Relaxed crystal structures

Zr3In2N2 (R-3m), no spin, relaxed in r2SCAN:
{"group": "R-3m", "cell": {"a": 3.268, "c": 38.395}, "sites": [["Zr", "3a", 0, 0, 0], ["Zr", "6c", 0, 0, 0.4007], ["N", "6c", 0, 0, 0.299], ["In", "6c", 0, 0, 0.2005]]}
